Relaxed point defects in LiSiSe2 (P2/c)

Each is one defect in a periodic cell, named by the atoms that it adds and removes. Nearby atoms may have rearranged, and its site needn't be the most stable one. Unless it was free, the lattice is the bulk crystal's, which may come from another functional.

Li in place of one Se atom (Li17Se31Si16, charge -2, atomic moments summing to 0.5 μB), relaxed in r2SCAN+rVV10:
64
Lattice="8.5663 -7.6378 -0.0876 -8.5663 -7.6378 0.0876 6.7037 0 -10.84" pbc="T T T"
Li 6.759 -11.4 -10.809
Se 4.728 -9.607 -10.797
Se 8.969 -9.507 -10.789
Li 6.817 -3.797 -10.615
Se 0.402 -9.389 -10.439
Si -0.844 -7.446 -10.143
Si 7.826 -7.533 -10.001
Si 3.969 -13.508 -8.754
Si 4.211 -5.898 -8.72
Se 11.349 -7.655 -8.46
Se 3.054 -4.017 -8.382
Se 2.868 -11.572 -8.305
Se 2.807 -7.734 -8.257
Li 4.7 -9.831 -8.212
Li 9.448 -5.582 -8.165
Li 4.752 -1.883 -8.173
Li 0.764 -5.297 -8.101
Se 7.026 -11.603 -7.968
Se -1.299 -7.713 -7.876
Se 7.209 -3.988 -7.908
Si 5.918 -13.499 -7.561
Si 6.241 -6.001 -7.568
Li 7.513 -8.327 -7.161
Se 9.551 -9.667 -6.704
Si 2.366 -7.483 -5.985
Se 5.544 -9.428 -5.71
Li 3.182 -3.781 -5.747
Li 3.147 -11.768 -5.609
Li 7.848 -11.135 -5.583
Se 1.154 -9.442 -5.591
Se 5.239 -2.045 -5.555
Se 9.663 -5.9 -5.484
Se 1.292 -5.641 -5.397
Se 5.35 -5.639 -5.35
Li 7.636 -4.259 -5.351
Se 5.237 -13.534 -5.333
Si 10.311 -8.076 -5.323
Si 4.402 -7.688 -4.901
Si -4.492 -7.923 -4.804
Si 0.72 -9.332 -3.319
Si 0.842 -1.39 -3.235
Se -0.251 -3.37 -3.052
Se -0.402 -11.206 -2.863
Li 6.045 -9.807 -2.761
Se -0.457 -7.422 -2.759
Se 7.961 -7.291 -2.807
Li 1.568 -13.028 -2.717
Se 3.806 -11.314 -2.708
Li -2.684 -9.788 -2.668
Li 1.589 -5.298 -2.741
Se 4.088 -7.548 -2.601
Se -4.413 -7.546 -2.454
Se 3.694 -3.61 -2.488
Si 2.741 -9.406 -2.205
Si 2.732 -1.651 -1.945
Si 7.566 -7.702 -0.589
Si -0.812 -7.788 -0.453
Se -2.055 -13.287 -0.145
Se 2.061 -13.24 -0.053
Li 4.316 -11.388 -0.111
Se -2.049 -5.818 -0.145
Se 2.006 -5.664 -0.078
Li 4.165 -4.296 -0.074
Se -1.947 -1.999 -0.002

Si in place of one Li atom (Li15Se32Si17, charge +1), relaxed in r2SCAN+rVV10:
64
Lattice="8.5663 -7.6378 -0.0876 -8.5663 -7.6378 0.0876 6.7037 0 -10.84" pbc="T T T"
Se 4.681 -9.636 -10.775
Li 6.716 -3.819 -10.834
Se 4.655 -2.025 -10.762
Se 8.889 -9.471 -10.716
Se 0.319 -9.508 -10.637
Si 7.72 -7.478 -10.296
Si -0.873 -7.546 -10.228
Si 4.049 -13.487 -8.689
Si 4.001 -5.907 -8.734
Se 2.791 -4.004 -8.361
Se 3.004 -11.563 -8.273
Se 11.346 -7.749 -8.324
Li 5.002 -9.627 -8.152
Se 2.783 -7.83 -8.243
Li 9.317 -5.322 -8.18
Si 0.741 -5.528 -8.085
Li 5.045 -1.993 -8.12
Se 7.268 -7.758 -8.022
Se 7.058 -3.927 -7.991
Se 7.257 -11.651 -7.901
Se -1.285 -7.834 -7.935
Si 6.008 -5.848 -7.581
Si 6.05 -13.558 -7.528
Si 10.891 -7.475 -6.048
Si 2.359 -7.537 -5.949
Se 9.717 -9.465 -5.637
Se 5.392 -9.661 -5.506
Se 1.152 -9.487 -5.546
Li 7.599 -3.852 -5.46
Se 5.361 -2.004 -5.497
Se 1.292 -13.253 -5.388
Li 3.333 -11.45 -5.438
Li 7.531 -11.386 -5.359
Se 1.318 -5.648 -5.383
Se 5.511 -5.802 -5.318
Li 3.347 -3.774 -5.293
Se -3.018 -5.811 -5.19
Si 4.385 -7.802 -4.866
Si -4.223 -7.786 -4.781
Si 0.666 -9.401 -3.279
Si 0.669 -1.77 -3.278
Se -0.407 -11.318 -2.861
Se 7.947 -7.52 -2.924
Li 1.655 -13.108 -2.785
Li 5.956 -9.905 -2.755
Se -0.606 -7.505 -2.846
Se -0.386 -3.691 -2.834
Li -2.612 -9.872 -2.67
Se 3.73 -11.328 -2.599
Se 3.973 -7.521 -2.591
Li 1.692 -5.482 -2.64
Se 3.759 -3.685 -2.568
Se -4.613 -7.51 -2.5
Si 2.678 -9.405 -2.147
Si 2.682 -1.769 -2.148
Si 7.533 -7.808 -0.651
Si -0.993 -7.786 -0.567
Li 4.365 -11.407 -0.156
Se 6.408 -5.807 -0.2
Li -0.001 -11.407 -0.129
Se -2.186 -5.809 -0.143
Li 4.319 -3.848 -0.055
Se 2.034 -13.299 -0.041
Se 2.058 -5.624 -0.035

Si in place of one Li atom (Li15Se32Si17, charge +3), relaxed in r2SCAN+rVV10:
64
Lattice="8.5663 -7.6378 -0.0876 -8.5663 -7.6378 0.0876 6.7037 0 -10.84" pbc="T T T"
Li 11.099 -10.732 -10.884
Se 8.764 -5.629 -10.785
Li 6.738 -3.87 -10.776
Se 4.811 -2.026 -10.761
Se 8.787 -9.485 -10.733
Se 0.362 -9.614 -10.574
Si 7.675 -7.472 -10.265
Se 0.528 -5.855 -10.271
Si -0.82 -7.697 -10.061
Si 3.975 -5.992 -8.82
Si 4.107 -13.51 -8.669
Se 2.758 -4.008 -8.355
Se 3.076 -11.58 -8.294
Se 2.819 -7.949 -8.334
Se 11.408 -7.783 -8.336
Li 4.936 -9.545 -8.209
Li 9.302 -5.226 -8.175
Si 0.738 -5.128 -8.084
Se 7.194 -7.784 -7.999
Se 6.964 -3.94 -7.956
Li 5.098 -1.906 -8.04
Se 7.28 -11.653 -7.899
Se -1.342 -7.948 -7.832
Si 5.932 -5.87 -7.586
Si 6.064 -13.634 -7.435
Si 2.294 -7.701 -6.104
Si 10.925 -7.478 -6.071
Se 0.955 -5.854 -5.894
Se 1.108 -9.615 -5.594
Se 9.815 -9.494 -5.608
Se 1.268 -13.273 -5.467
Li 3.293 -11.514 -5.477
Li 7.493 -10.739 -5.451
Se 5.218 -9.672 -5.493
Li 7.549 -4.035 -5.424
Se 5.388 -1.963 -5.409
Se 5.357 -5.783 -5.338
Li 3.413 -3.628 -5.207
Se -2.984 -5.796 -5.116
Si 4.262 -7.775 -4.869
Si -4.228 -7.751 -4.722
Si 0.643 -9.449 -3.318
Si 0.701 -1.802 -3.243
Se -0.392 -3.732 -2.974
Li 1.672 -13.103 -2.944
Se -0.406 -11.373 -2.854
Se -0.542 -7.492 -2.9
Se 8.051 -7.495 -2.895
Li 5.946 -10.026 -2.742
Li -2.617 -9.949 -2.668
Se 3.874 -7.509 -2.602
Se 3.744 -3.743 -2.56
Li 1.658 -5.462 -2.466
Se 3.722 -11.38 -2.429
Se -4.679 -7.503 -2.435
Si 2.637 -9.442 -2.168
Si 2.697 -1.817 -2.097
Si -0.999 -7.75 -0.611
Si 7.642 -7.773 -0.633
Li -0.079 -11.258 -0.208
Se -2.24 -5.795 -0.209
Se -2.021 -13.418 -0.076
Li 4.355 -4.043 -0.078
Se -2.058 -9.595 -0.012

Si in place of one Li atom (Li15Se32Si17, charge -1), relaxed in r2SCAN+rVV10:
64
Lattice="8.5663 -7.6378 -0.0876 -8.5663 -7.6378 0.0876 6.7037 0 -10.84" pbc="T T T"
Li 11.14 -10.927 -10.84
Se 4.634 -9.577 -10.779
Se 0.427 -5.718 -10.756
Li 2.405 -10.992 -10.739
Se 0.196 -9.44 -10.698
Se 8.906 -9.378 -10.744
Se 4.804 -2.043 -10.734
Si 6.966 -12.107 -10.28
Si 7.673 -7.44 -10.319
Si -0.978 -7.357 -10.121
Si 3.973 -13.514 -8.806
Si 4.012 -5.823 -8.732
Si 6.248 -13.454 -8.397
Se 2.982 -11.573 -8.3
Se 11.309 -7.751 -8.287
Se 2.714 -7.718 -8.275
Se 2.954 -3.908 -8.27
Li 5.116 -9.785 -8.157
Li 9.331 -5.351 -8.169
Li 5.03 -2.098 -8.073
Se 7.276 -7.752 -8.04
Li 0.888 -5.442 -7.965
Se 7.098 -3.943 -7.979
Se -1.194 -7.77 -7.875
Se 7.314 -11.526 -7.793
Si 6.019 -5.855 -7.584
Si 2.343 -7.517 -5.986
Si 10.868 -7.494 -6.01
Se 9.632 -9.448 -5.681
Se 1.12 -9.452 -5.563
Se 5.302 -13.411 -5.466
Li 3.381 -11.576 -5.452
Se 5.409 -9.684 -5.498
Li 7.517 -3.756 -5.453
Se 5.35 -1.967 -5.453
Se 1.249 -13.257 -5.383
Li 3.381 -3.738 -5.365
Se 5.52 -5.823 -5.324
Se 1.432 -5.609 -5.325
Li -0.978 -4.881 -5.061
Si 4.367 -7.836 -4.949
Si -4.227 -7.701 -4.781
Si 0.61 -9.413 -3.287
Si 0.63 -1.792 -3.332
Se -0.46 -11.313 -2.887
Li 5.941 -9.914 -2.852
Se -0.644 -7.496 -2.853
Se 7.954 -7.512 -2.911
Li 1.656 -13.077 -2.776
Se -0.427 -3.703 -2.842
Se 3.914 -7.543 -2.689
Li 1.706 -5.469 -2.661
Li -2.648 -9.86 -2.646
Se 3.742 -11.311 -2.504
Se -4.66 -7.515 -2.488
Se 3.742 -3.673 -2.537
Si 2.633 -9.403 -2.171
Si 2.628 -1.763 -2.174
Si -1.059 -7.743 -0.563
Si 7.461 -7.721 -0.641
Se 5.871 -6.067 -0.377
Se -2.226 -5.753 -0.154
Se 2.028 -5.6 -0.05
Li 0.07 -3.783 -0.046

Si in place of one Li atom (Li15Se32Si17, charge +2, atomic moments summing to 0.6 μB), relaxed in r2SCAN+rVV10:
64
Lattice="8.5663 -7.6378 -0.0876 -8.5663 -7.6378 0.0876 6.7037 0 -10.84" pbc="T T T"
Se 4.674 -9.63 -10.804
Se 8.774 -5.632 -10.847
Li 6.726 -3.84 -10.818
Se 8.874 -9.484 -10.724
Se 4.712 -2.02 -10.736
Se 0.333 -9.546 -10.62
Se 0.282 -5.692 -10.589
Si 7.717 -7.483 -10.292
Si -0.841 -7.594 -10.171
Si 3.983 -5.956 -8.769
Si 4.08 -13.5 -8.683
Se 2.731 -4.03 -8.387
Se 3.04 -11.576 -8.272
Se 2.722 -7.849 -8.308
Se 11.376 -7.766 -8.34
Li 4.925 -9.573 -8.196
Li 9.314 -5.282 -8.182
Si 0.748 -5.384 -8.089
Li 5.122 -1.938 -8.076
Se 7.233 -7.768 -8.026
Se 7.022 -3.941 -7.989
Se 7.332 -11.674 -7.873
Se -1.246 -7.854 -7.887
Si 5.974 -5.86 -7.581
Si 6.071 -13.593 -7.495
Si 10.906 -7.48 -6.069
Si 2.334 -7.589 -6.018
Se 1.151 -9.531 -5.555
Se 9.744 -9.477 -5.633
Se 1.21 -5.691 -5.585
Se 5.325 -9.661 -5.54
Se 5.373 -1.992 -5.467
Se 1.28 -13.271 -5.416
Li 3.316 -11.477 -5.447
Li 7.585 -3.911 -5.449
Li 7.44 -11.158 -5.349
Se 5.461 -5.805 -5.322
Li 3.35 -3.727 -5.28
Se -3 -5.818 -5.17
Si 4.338 -7.795 -4.873
Si -4.23 -7.782 -4.754
Si 0.661 -9.425 -3.283
Si 0.679 -1.783 -3.271
Se -0.397 -11.349 -2.853
Se -0.575 -7.501 -2.859
Se 7.984 -7.513 -2.905
Se -0.403 -3.697 -2.861
Li 1.683 -13.107 -2.845
Li 5.948 -9.891 -2.751
Li -2.613 -9.916 -2.671
Se 3.735 -11.343 -2.574
Se 3.957 -7.52 -2.595
Li 1.653 -5.461 -2.575
Se 3.738 -3.714 -2.574
Se -4.637 -7.504 -2.471
Si 2.672 -9.419 -2.157
Si 2.687 -1.787 -2.139
Si -0.99 -7.781 -0.579
Si 7.574 -7.794 -0.635
Li 4.461 -11.193 -0.17
Se -2.216 -5.811 -0.166
Se 6.456 -5.798 -0.19
Li -0.001 -11.364 -0.148
Li 4.335 -3.909 -0.064

Si in place of one Se atom (Li16Se31Si17, charge +2), relaxed in r2SCAN+rVV10:
64
Lattice="8.5663 -7.6378 -0.0876 -8.5663 -7.6378 0.0876 6.7037 0 -10.84" pbc="T T T"
Se 8.909 -9.493 -10.757
Se 0.279 -9.441 -10.681
Se 4.848 -1.96 -10.7
Li 6.762 -3.857 -10.502
Si 7.67 -7.526 -10.306
Si -0.734 -7.385 -10.202
Si 4.021 -13.496 -8.733
Si 4.069 -5.869 -8.685
Se 11.305 -7.749 -8.422
Se 2.952 -11.57 -8.31
Li 5.041 -9.847 -8.328
Se 2.997 -3.949 -8.281
Se 2.905 -7.82 -8.171
Li 9.349 -5.423 -8.18
Li 0.782 -5.33 -8.131
Li 5.073 -2.164 -8.058
Se 7.267 -7.839 -8.027
Se -1.137 -7.683 -7.923
Se 7.165 -3.976 -7.901
Se 7.1 -11.56 -7.836
Si 6.027 -13.508 -7.592
Si 6.078 -5.9 -7.558
Si 10.892 -7.543 -6.143
Si 2.55 -7.59 -5.882
Se 9.62 -9.444 -5.764
Li 3.176 -11.733 -5.736
Se 1.215 -9.464 -5.564
Se 5.433 -2.063 -5.46
Se 1.277 -13.348 -5.387
Li -0.723 -4.735 -5.4
Li 7.698 -3.927 -5.406
Li 3.46 -3.833 -5.419
Se 5.657 -5.883 -5.275
Se 1.589 -5.67 -5.293
Se -3.129 -5.882 -5.242
Si 5.311 -10.188 -4.796
Si -4.26 -7.886 -4.834
Si 4.563 -7.851 -4.654
Si 0.433 -1.605 -3.478
Se -1.22 -3.224 -3.404
Si 0.662 -9.323 -3.326
Se -0.296 -11.278 -2.854
Se 3.929 -10.973 -2.867
Se -0.644 -7.448 -2.876
Se 7.937 -7.304 -2.873
Li 1.641 -13.256 -2.766
Li -2.675 -10.026 -2.692
Li 1.764 -5.696 -2.663
Se -4.816 -7.567 -2.589
Se 3.557 -3.695 -2.602
Se 3.924 -7.284 -2.459
Si 2.651 -9.181 -2.154
Li 5.809 -9.179 -2.212
Si 2.439 -1.811 -2.227
Si -1.039 -7.789 -0.603
Si 7.656 -7.68 -0.568
Se 6.416 -5.744 -0.221
Se 2.129 -13.153 -0.088
Se -2.174 -5.801 -0.125
Li 0.029 -11.431 -0.049
Li -4.323 -11.211 0.022
Se -2.052 -9.667 -0.038
Se 1.983 -5.647 -0.034
Li -4.132 -3.789 0.028

Si in place of one Se atom (Li16Se31Si17, charge +4), relaxed in r2SCAN+rVV10:
64
Lattice="8.5663 -7.6378 -0.0876 -8.5663 -7.6378 0.0876 6.7037 0 -10.84" pbc="T T T"
Li 2.454 -3.806 -10.688
Se 0.25 -9.329 -10.551
Se 4.88 -1.954 -10.574
Si 7.782 -7.528 -10.469
Li 6.846 -3.845 -10.532
Si -0.776 -7.231 -10.123
Si 4.141 -5.839 -8.77
Si 3.902 -13.401 -8.674
Li 4.657 -9.671 -8.495
Se 11.333 -7.746 -8.379
Se 2.741 -11.526 -8.323
Se 2.839 -7.735 -8.326
Se 3.071 -3.946 -8.255
Se 7.421 -7.845 -8.189
Li 9.302 -5.555 -8.237
Li 1.007 -5.465 -8.039
Se 7.209 -3.983 -7.962
Li 5.092 -2.237 -7.986
Se -1.124 -7.175 -7.771
Si 6.181 -5.947 -7.707
Si 5.78 -13.273 -7.3
Se 6.34 -10.969 -6.93
Si 10.855 -7.585 -6.111
Si 2.591 -7.652 -6.02
Li 2.694 -11.548 -5.767
Se 1.068 -9.377 -5.775
Se 9.606 -9.507 -5.703
Li 7.693 -4.07 -5.486
Se 5.799 -6.042 -5.427
Se 9.745 -5.803 -5.444
Li 3.411 -3.688 -5.384
Se 5.446 -2.052 -5.433
Se 1.755 -5.706 -5.31
Se -3.201 -5.946 -4.995
Si 4.69 -7.966 -4.91
Si 5.69 -10.216 -4.778
Si -4.338 -7.958 -4.738
Li -0.661 -5.621 -4.688
Si 0.682 -9.345 -3.503
Si 0.49 -1.606 -3.399
Se 3.943 -11.091 -3.334
Se -1.134 -3.287 -3.252
Se -0.239 -11.303 -2.993
Se -0.641 -7.535 -2.937
Li 1.596 -13.364 -2.754
Se 7.924 -7.336 -2.783
Li -2.616 -10.055 -2.742
Se 4.165 -7.451 -2.687
Li 2.052 -5.715 -2.71
Se -4.869 -7.55 -2.504
Se 3.611 -3.634 -2.546
Si 2.736 -9.236 -2.442
Li 5.886 -9.294 -2.054
Si 2.449 -1.796 -2.103
Si -0.989 -7.776 -0.647
Si 7.621 -7.65 -0.455
Li 0.002 -11.354 -0.402
Se 2.286 -9.526 -0.194
Se -2.116 -5.773 -0.213
Se 2.099 -5.66 -0.169
Se -1.99 -9.681 -0.136
Se 6.368 -5.712 -0.142
Se 2.058 -12.988 -0.034
Li -4.33 -11.046 0.041

Si in place of one Se atom (Li16Se31Si17, charge -2), relaxed in r2SCAN+rVV10:
64
Lattice="8.5663 -7.6378 -0.0876 -8.5663 -7.6378 0.0876 6.7037 0 -10.84" pbc="T T T"
Li 10.904 -11.367 -10.841
Li 6.715 -11.348 -10.835
Se 4.63 -9.643 -10.811
Se 8.867 -9.475 -10.771
Se 4.677 -2.024 -10.796
Li 6.693 -3.919 -10.674
Se 0.36 -9.448 -10.6
Si -0.86 -7.496 -10.205
Si 7.68 -7.476 -10.073
Si 4.024 -13.502 -8.687
Si 4.115 -5.842 -8.662
Se 2.893 -11.628 -8.317
Se 11.358 -7.786 -8.334
Se 2.975 -3.927 -8.274
Li 5.22 -9.56 -8.189
Se 2.73 -7.707 -8.234
Li 9.129 -5.544 -8.247
Li 0.8 -5.357 -8.075
Li 5.053 -2.178 -8.11
Se 7.111 -11.581 -7.985
Se 7.073 -3.943 -7.966
Si 7.463 -7.919 -7.865
Se -1.309 -7.796 -7.94
Si 6.043 -13.498 -7.564
Si 6.187 -6.067 -7.644
Si 10.899 -7.487 -6.07
Si 2.326 -7.485 -5.964
Se 1.118 -9.459 -5.586
Se 9.777 -9.485 -5.588
Li 3.318 -11.447 -5.48
Li 7.578 -11.226 -5.508
Se 5.309 -9.668 -5.48
Li 7.648 -4.11 -5.475
Li 3.378 -3.868 -5.472
Se 5.402 -1.995 -5.461
Se 1.286 -5.626 -5.365
Se 1.357 -13.257 -5.329
Se 5.445 -5.775 -5.348
Se -3.025 -5.797 -5.208
Si 4.358 -7.762 -4.889
Si -4.211 -7.784 -4.802
Si 0.659 -9.397 -3.315
Si 0.682 -1.77 -3.247
Se -0.392 -11.329 -2.89
Se 7.973 -7.504 -2.916
Se -0.443 -3.661 -2.9
Li 5.91 -9.881 -2.768
Se -0.623 -7.536 -2.828
Li 1.696 -13.131 -2.694
Li 1.59 -5.51 -2.745
Se 3.749 -11.347 -2.567
Li -2.575 -9.857 -2.611
Se 3.964 -7.54 -2.608
Se 3.761 -3.67 -2.567
Se -4.633 -7.496 -2.519
Si 2.664 -9.425 -2.161
Si 2.694 -1.768 -2.113
Si 7.553 -7.798 -0.638
Si -0.941 -7.803 -0.486
Se 6.396 -5.809 -0.209
Se 1.943 -5.649 -0.186
Se -2.19 -5.823 -0.122
Se 2.003 -13.258 -0.044
Li 4.039 -4.207 -0.044

Si in place of one Se atom (Li16Se31Si17, charge -4), relaxed in r2SCAN+rVV10:
64
Lattice="8.5663 -7.6378 -0.0876 -8.5663 -7.6378 0.0876 6.7037 0 -10.84" pbc="T T T"
Se 8.719 -13.276 -10.851
Se 12.999 -5.645 -10.887
Li 6.711 -11.437 -10.75
Li 11.031 -11.075 -10.819
Se 8.862 -9.494 -10.77
Li 10.642 -3.913 -10.772
Se 4.655 -1.971 -10.676
Si -0.964 -7.457 -10.185
Si 7.71 -7.493 -10.09
Si 4.147 -5.919 -8.744
Si 4.009 -13.358 -8.553
Se 11.4 -7.67 -8.401
Se 3.038 -4.034 -8.326
Se 2.82 -7.81 -8.247
Li 9.203 -5.619 -8.156
Se 2.843 -11.518 -8.107
Li 5.186 -9.56 -8.139
Se 7.11 -11.536 -7.975
Li 0.785 -5.298 -8.048
Li 5.14 -2.27 -8.031
Si 7.5 -7.887 -7.875
Se -1.295 -7.744 -7.893
Se 7.156 -3.99 -7.859
Si 6.192 -6.065 -7.652
Si 6.055 -13.441 -7.462
Li 7.777 -9.804 -6.114
Si 11.015 -7.735 -6.133
Si 2.347 -7.53 -5.978
Se 1.78 -2.254 -5.916
Se 1.15 -9.522 -5.58
Li 3.295 -11.573 -5.374
Se 5.295 -9.732 -5.378
Se 5.46 -5.841 -5.36
Se 1.282 -5.694 -5.424
Li 7.779 -4.531 -5.403
Se -2.946 -9.607 -5.301
Li 3.629 -3.873 -5.283
Se 1.384 -13.564 -5.236
Se -2.945 -5.782 -5.107
Si 4.345 -7.809 -4.859
Si -4.116 -7.79 -4.815
Si 8.881 -9.258 -3.812
Si 0.647 -9.457 -3.328
Se -0.399 -11.385 -2.89
Se -0.423 -3.679 -2.871
Se -0.571 -7.562 -2.83
Li 1.542 -5.392 -2.762
Li 6.066 -9.877 -2.695
Se 7.68 -7.35 -2.678
Li 1.644 -13.28 -2.626
Li -2.701 -9.911 -2.615
Se -4.675 -7.567 -2.564
Se 3.879 -7.525 -2.597
Se 3.587 -3.625 -2.57
Se 3.763 -11.362 -2.509
Si 2.335 -1.721 -2.423
Si 2.647 -9.453 -2.173
Si -0.907 -7.83 -0.514
Si 7.396 -7.65 -0.511
Li -0.026 -3.743 -0.294
Se -2.188 -5.896 -0.189
Se 1.957 -5.64 -0.139
Se 1.994 -1.788 -0.056
Se -2.03 -9.677 0.021

Si in place of one Se atom (Li16Se31Si17, charge +1, atomic moments summing to 0.4 μB), relaxed in r2SCAN+rVV10:
64
Lattice="8.5663 -7.6378 -0.0876 -8.5663 -7.6378 0.0876 6.7037 0 -10.84" pbc="T T T"
Li 2.437 -11.182 -10.774
Li 11.096 -11.172 -10.817
Se 8.882 -9.517 -10.833
Se 8.746 -5.67 -10.847
Li 6.733 -3.845 -10.816
Se 0.328 -9.413 -10.647
Se 4.766 -1.964 -10.633
Si 7.686 -7.521 -10.312
Si -0.778 -7.395 -10.222
Si 3.998 -13.533 -8.728
Si 4.041 -5.88 -8.716
Se 11.265 -7.772 -8.354
Se 2.92 -11.608 -8.297
Li 4.966 -9.835 -8.287
Se 2.988 -3.96 -8.261
Se 2.829 -7.799 -8.216
Li 9.327 -5.463 -8.194
Li 0.722 -5.297 -8.06
Se 7.035 -11.536 -7.961
Se 7.259 -7.855 -8.03
Li 5.12 -2.228 -8.039
Se -1.163 -7.671 -7.94
Se 7.159 -4.004 -7.937
Si 6.015 -13.494 -7.598
Si 6.052 -5.911 -7.586
Si 10.875 -7.567 -6.068
Si 2.347 -7.479 -5.95
Li 3.084 -11.653 -5.696
Se 9.672 -9.524 -5.648
Se 1.103 -9.436 -5.609
Se 5.422 -2.04 -5.468
Se 1.327 -5.601 -5.384
Li 7.66 -4.008 -5.423
Li 3.394 -3.863 -5.42
Se 1.251 -13.369 -5.336
Se 5.57 -5.886 -5.319
Se -3.114 -5.823 -5.256
Li -0.994 -4.028 -5.311
Si 5.222 -9.97 -4.921
Si -4.22 -7.839 -4.82
Si 4.323 -7.79 -4.757
Si 0.649 -9.363 -3.35
Si 0.686 -1.793 -3.287
Se 4.006 -10.914 -2.987
Se -0.323 -11.315 -2.865
Se 7.912 -7.559 -2.897
Se -0.646 -7.487 -2.872
Se -0.359 -3.712 -2.806
Li 1.574 -13.34 -2.738
Li -2.583 -9.972 -2.709
Li 1.668 -5.477 -2.713
Se -4.622 -7.477 -2.55
Se 3.823 -7.235 -2.546
Se 3.744 -3.672 -2.532
Li 6.306 -9.756 -2.378
Si 2.666 -9.174 -2.233
Si 2.698 -1.737 -2.16
Si -1.03 -7.782 -0.598
Si 7.602 -7.73 -0.584
Se 6.355 -5.799 -0.235
Se 2.091 -13.169 -0.122
Se -2.201 -5.806 -0.149
Li -0.002 -11.452 -0.046
Se -2.038 -9.66 -0.013

Si in place of one Se atom (Li16Se31Si17, charge +3, atomic moments summing to 0.5 μB), loosely relaxed in r2SCAN+rVV10:
64
Lattice="8.5663 -7.6378 -0.0876 -8.5663 -7.6378 0.0876 6.7037 0 -10.84" pbc="T T T"
Se 8.918 -9.473 -10.861
Se 8.719 -13.006 -10.808
Li 2.378 -11.056 -10.761
Se 0.237 -9.353 -10.606
Se 4.839 -1.956 -10.645
Li 6.811 -3.812 -10.523
Si 7.727 -7.487 -10.405
Si -0.808 -7.279 -10.144
Si 3.972 -13.401 -8.694
Si 4.08 -5.826 -8.747
Li 4.888 -9.718 -8.468
Se 11.32 -7.703 -8.398
Se 2.886 -11.493 -8.252
Se 2.864 -7.773 -8.303
Se 2.995 -3.925 -8.296
Li 9.31 -5.436 -8.223
Se 7.329 -7.786 -8.125
Li 0.884 -5.405 -7.983
Li 5.027 -2.156 -8.032
Se 7.163 -3.928 -7.93
Se -1.13 -7.404 -7.812
Si 6.106 -5.877 -7.652
Si 5.92 -13.33 -7.434
Se 6.811 -11.202 -7.261
Si 10.842 -7.532 -6.132
Si 2.607 -7.663 -5.995
Se 9.609 -9.46 -5.753
Se 1.156 -9.444 -5.673
Li 2.928 -11.586 -5.612
Li 7.687 -4.124 -5.456
Se 5.432 -1.985 -5.455
Se 1.211 -13.363 -5.366
Se 5.693 -5.99 -5.377
Li 3.455 -3.751 -5.433
Se 1.721 -5.719 -5.32
Se -3.229 -5.838 -5.109
Si 5.675 -10.418 -5.026
Si 4.683 -8.036 -4.903
Si -4.346 -7.885 -4.772
Li -0.684 -5.558 -4.708
Si 0.463 -1.614 -3.454
Si 0.685 -9.366 -3.414
Se -1.142 -3.312 -3.358
Se -0.316 -11.302 -2.95
Se 3.898 -11.147 -2.892
Se -0.654 -7.525 -2.926
Se 7.933 -7.335 -2.836
Li 1.679 -13.199 -2.731
Li -2.626 -9.963 -2.745
Se 4.124 -7.513 -2.661
Li 2.086 -5.723 -2.711
Se 3.63 -3.629 -2.562
Se -4.879 -7.537 -2.532
Si 2.698 -9.305 -2.274
Li 5.828 -9.435 -2.168
Si 2.435 -1.801 -2.157
Si -1.019 -7.741 -0.633
Si 7.599 -7.661 -0.526
Li -0.038 -11.353 -0.336
Se -2.156 -5.756 -0.189
Se 6.35 -5.718 -0.188
Se -2.027 -9.64 -0.119
Se 2.061 -5.623 -0.131
Li -4.244 -3.809 0.014

Si in place of one Se atom (Li16Se31Si17, charge -1, atomic moments summing to 0.4 μB), relaxed in r2SCAN+rVV10:
64
Lattice="8.5663 -7.6378 -0.0876 -8.5663 -7.6378 0.0876 6.7037 0 -10.84" pbc="T T T"
Li 10.954 -11.381 -10.856
Se 4.662 -9.643 -10.796
Se 8.904 -9.482 -10.769
Se 4.684 -2.019 -10.778
Li 6.703 -3.887 -10.723
Se 0.356 -9.453 -10.602
Si -0.851 -7.492 -10.206
Si 7.742 -7.485 -10.132
Si 4.016 -13.519 -8.683
Si 4.101 -5.882 -8.672
Se 2.927 -11.604 -8.312
Se 11.285 -7.767 -8.343
Li 9.24 -5.36 -8.287
Se 3.004 -3.957 -8.268
Li 4.983 -9.825 -8.177
Se 2.721 -7.732 -8.237
Li 0.79 -5.361 -8.079
Li 5.058 -2.186 -8.116
Se 7.08 -11.603 -7.986
Si 7.386 -7.968 -7.883
Se -1.291 -7.802 -7.937
Se 7.097 -3.963 -7.949
Si 6.033 -13.531 -7.552
Si 6.156 -6.016 -7.589
Si 10.892 -7.488 -6.063
Si 2.315 -7.478 -5.962
Se 1.117 -9.455 -5.574
Se 9.762 -9.484 -5.597
Li 7.555 -11.204 -5.507
Se 5.321 -9.63 -5.524
Li 3.358 -3.858 -5.461
Se 5.391 -1.993 -5.471
Se 1.308 -13.267 -5.363
Li 3.309 -11.442 -5.445
Se 1.272 -5.623 -5.37
Li 7.637 -4.065 -5.439
Se 5.445 -5.755 -5.321
Se -3.025 -5.804 -5.202
Si 4.345 -7.75 -4.883
Si -4.215 -7.783 -4.801
Si 0.671 -9.395 -3.302
Si 0.668 -1.767 -3.25
Se -0.394 -11.317 -2.866
Se 7.958 -7.502 -2.922
Se -0.449 -3.663 -2.899
Li 5.924 -9.864 -2.754
Se -0.583 -7.511 -2.795
Li 1.684 -13.126 -2.701
Li 1.598 -5.494 -2.741
Se 3.762 -11.345 -2.588
Li -2.594 -9.873 -2.627
Se 3.984 -7.54 -2.599
Se 3.744 -3.674 -2.579
Se -4.643 -7.499 -2.522
Si 2.685 -9.424 -2.171
Si 2.681 -1.768 -2.118
Si 7.562 -7.799 -0.641
Si -0.933 -7.797 -0.484
Se 6.397 -5.815 -0.197
Se -2.168 -5.828 -0.115
Se 2.007 -5.637 -0.146
Li 4.149 -4.147 -0.077
Se 2.021 -13.258 -0.047
Li 0.018 -11.393 -0.004
